Relaxed crystal structures

Cs2AgCl (P4/mmm), relaxed in r2SCAN:
{"group": "P4/mmm", "cell": {"a": 4.225, "c": 8.807}, "sites": [["Ag", "1a", 0, 0, 0], ["Cl", "1b", 0, 0, 0.5], ["Cs", "2h", 0.5, 0.5, 0.2704]]}

Cs2AgCl (R-3m), relaxed in r2SCAN:
{"group": "R-3m", "cell": {"a": 5.102, "c": 25.755}, "sites": [["Ag", "3a", 0, 0, 0], ["Cl", "3b", 0, 0, 0.5], ["Cs", "6c", 0, 0, 0.2422]]}

Rb2AgCl (Cmcm), relaxed in r2SCAN:
{"group": "Cmcm", "cell": {"a": 4.791, "b": 27.03, "c": 4.782}, "sites": [["Rb", "4c", 0, 0.0707, 0.25], ["Rb", "4c", 0, 0.3126, 0.25], ["Ag", "4c", 0, 0.4724, 0.25], ["Cl", "4c", 0, 0.1915, 0.25]]}

NaAgCl2 (P4/mmm), relaxed in r2SCAN:
{"group": "P4/mmm", "cell": {"a": 3.938, "c": 5.566}, "sites": [["Ag", "1a", 0, 0, 0], ["Na", "1d", 0.5, 0.5, 0.5], ["Cl", "1c", 0.5, 0.5, 0], ["Cl", "1b", 0, 0, 0.5]]}

KNaAg2Cl4 (Cmmm), relaxed in r2SCAN:
{"group": "Cmmm", "cell": {"a": 8.141, "b": 11.392, "c": 4.017}, "sites": [["K", "2a", 0, 0, 0], ["Na", "2b", 0.5, 0, 0], ["Ag", "4f", 0.25, 0.25, 0.5], ["Cl", "4h", 0.2708, 0, 0.5], ["Cl", "4i", 0, 0.2603, 0]]}

Ag2BrCl (P4/mmm), relaxed in r2SCAN:
{"group": "P4/mmm", "cell": {"a": 4.017, "c": 5.653}, "sites": [["Ag", "1a", 0, 0, 0], ["Ag", "1d", 0.5, 0.5, 0.5], ["Cl", "1c", 0.5, 0.5, 0], ["Br", "1b", 0, 0, 0.5]]}

Na2Ag2Br3Cl (P4/mmm), relaxed in r2SCAN:
{"group": "P4/mmm", "cell": {"a": 5.812, "c": 5.727}, "sites": [["Cl", "1a", 0, 0, 0], ["Br", "1c", 0.5, 0.5, 0], ["Ag", "2f", 0, 0.5, 0], ["Na", "1b", 0, 0, 0.5], ["Na", "1d", 0.5, 0.5, 0.5], ["Br", "2e", 0, 0.5, 0.5]]}

Na2Ag2Br3Cl (P4/mmm), relaxed in PBEsol:
{"group": "P4/mmm", "cell": {"a": 5.741, "c": 5.643}, "sites": [["Cl", "1a", 0, 0, 0], ["Br", "1c", 0.5, 0.5, 0], ["Ag", "2f", 0, 0.5, 0], ["Na", "1b", 0, 0, 0.5], ["Na", "1d", 0.5, 0.5, 0.5], ["Br", "2e", 0, 0.5, 0.5]]}
